Relaxed crystal structures

TiNiSi (Pnma), relaxed in r2SCANh:
{"group": "Pnma", "cell": {"a": 6.118, "b": 3.624, "c": 6.947}, "sites": [["Ti", "4c", 0.0217, 0.25, 0.6812], ["Ni", "4c", 0.1397, 0.25, 0.0601], ["Si", "4c", 0.2669, 0.25, 0.3784]]}

TiFeSi (P-62m), relaxed in r2SCAN:
{"group": "P-62m", "cell": {"a": 6.418, "c": 3.324}, "sites": [["Ti", "3g", 0.5924, 0, 0.5], ["Fe", "3f", 0.2546, 0, 0], ["Si", "2c", "1/3", "2/3", 0], ["Si", "1b", 0, 0, 0.5]]}

TiFeSi (P-62m), no spin, relaxed in r2SCAN:
{"group": "P-62m", "cell": {"a": 6.177, "c": 3.474}, "sites": [["Ti", "3g", 0.5809, 0, 0.5], ["Fe", "3f", 0.2444, 0, 0], ["Si", "2c", "1/3", "2/3", 0], ["Si", "1b", 0, 0, 0.5]]}

TiTcSi (P-62m), relaxed in r2SCAN:
{"group": "P-62m", "cell": {"a": 6.766, "c": 3.222}, "sites": [["Ti", "3g", 0.5979, 0, 0.5], ["Tc", "3f", 0.2612, 0, 0], ["Si", "2c", "1/3", "2/3", 0], ["Si", "1b", 0, 0, 0.5]]}

TiMnSi (P-62m), no spin, relaxed in r2SCAN:
{"group": "P-62m", "cell": {"a": 6.499, "c": 3.157}, "sites": [["Ti", "3g", 0.5983, 0, 0.5], ["Mn", "3f", 0.2577, 0, 0], ["Si", "2c", "1/3", "2/3", 0], ["Si", "1b", 0, 0, 0.5]]}

TiTcSi (Pnma), relaxed in r2SCAN:
{"group": "Pnma", "cell": {"a": 6.76, "b": 3.231, "c": 7.935}, "sites": [["Ti", "4c", 0.0401, 0.25, 0.6723], ["Tc", "4c", 0.145, 0.25, 0.0785], ["Si", "4c", 0.2632, 0.25, 0.3695]]}

TiTcSi (P4/nmm), relaxed in r2SCAN:
{"group": "P4/nmm", "origin": 2, "cell": {"a": 3.682, "c": 6.671}, "sites": [["Ti", "2c", 0.25, 0.25, 0.654], ["Tc", "2a", 0.75, 0.25, 0], ["Si", "2c", 0.25, 0.25, 0.2662]]}

TiTcSi (P-62m), relaxed in r2SCAN:
{"group": "P-62m", "cell": {"a": 6.973, "c": 3.031}, "sites": [["Tc", "3g", 0.6143, 0, 0.5], ["Ti", "3f", 0.2748, 0, 0], ["Si", "2c", "1/3", "2/3", 0], ["Si", "1b", 0, 0, 0.5]]}
